Relaxed structures: BaCuGaP2

Films of BaCuGaP2 with (100) faces were cut to different thicknesses. Each has the bulk's composition, and bare surfaces. The in-plane lattice was held at the bulk's, and all atoms relaxed.

BaCuGaP2 (I-4m2), relaxed in PBE (Quantum ESPRESSO):
{"group": "I-4m2", "cell": {"a": 3.956, "c": 13.242}, "sites": [["Ba", "2b", 0, 0, 0.5], ["Cu", "2c", 0, 0.5, 0.25], ["Ga", "2d", 0, 0.5, 0.75], ["P", "4e", 0, 0, 0.1396]]}

The (100) surface of BaCuGaP2 (I-4m2), 4.0 Å film, relaxed in PBE (Quantum ESPRESSO):
10
Lattice="3.9557 0 0 0 13.2426 0 0 0 14.9779" pbc="T T F"
P 1.978 8.541 4.939
Ga 0 9.78 5.356
Cu 1.978 10.125 6.913
Ba 0 6.74 6.952
P 0 11.162 7.292
P 1.978 4.541 7.686
Ba 1.978 0.119 8.026
Cu 0 3.504 8.065
Ga 1.978 3.159 9.622
P 0 1.92 10.039

The (100) surface of BaCuGaP2 (I-4m2), 5.9 Å film, relaxed in PBE (Quantum ESPRESSO):
15
Lattice="3.9557 0 0 0 13.2426 0 0 0 16.9558" pbc="T T F"
P 1.978 9.037 6.198
P 1.978 4.38 6.321
Ba 1.978 0.147 6.517
Cu 0 3.325 6.72
Ga 0 10.033 7.013
P 0 1.667 8.478
Ga 1.978 3.367 8.478
Ba 0 6.277 8.478
Cu 1.978 8.972 8.478
P 0 11.95 8.478
Ga 0 10.033 9.943
Cu 0 3.325 10.236
Ba 1.978 0.147 10.439
P 1.978 4.38 10.635
P 1.978 9.037 10.758

The (100) surface of BaCuGaP2 (I-4m2), 7.9 Å film, relaxed in PBE (Quantum ESPRESSO):
20
Lattice="3.9557 0 0 0 13.2426 0 0 0 18.9337" pbc="T T F"
P 1.978 8.647 5.046
Ga 0 9.827 5.467
Ba 0 6.661 7.015
P 0 11.417 7.208
P 1.978 4.151 7.446
Cu 1.978 9.946 7.375
Ba 1.978 0.641 7.504
Cu 0 3.329 8.106
P 1.978 8.254 9.097
Ga 0 9.961 9.169
P 0 1.632 9.837
Ga 1.978 3.34 9.765
Cu 1.978 9.951 10.828
Ba 0 7.262 11.43
P 0 10.773 11.488
Cu 0 3.325 11.558
P 1.978 4.796 11.726
Ba 1.978 0.039 11.919
Ga 1.978 3.206 13.467
P 0 2.026 13.887
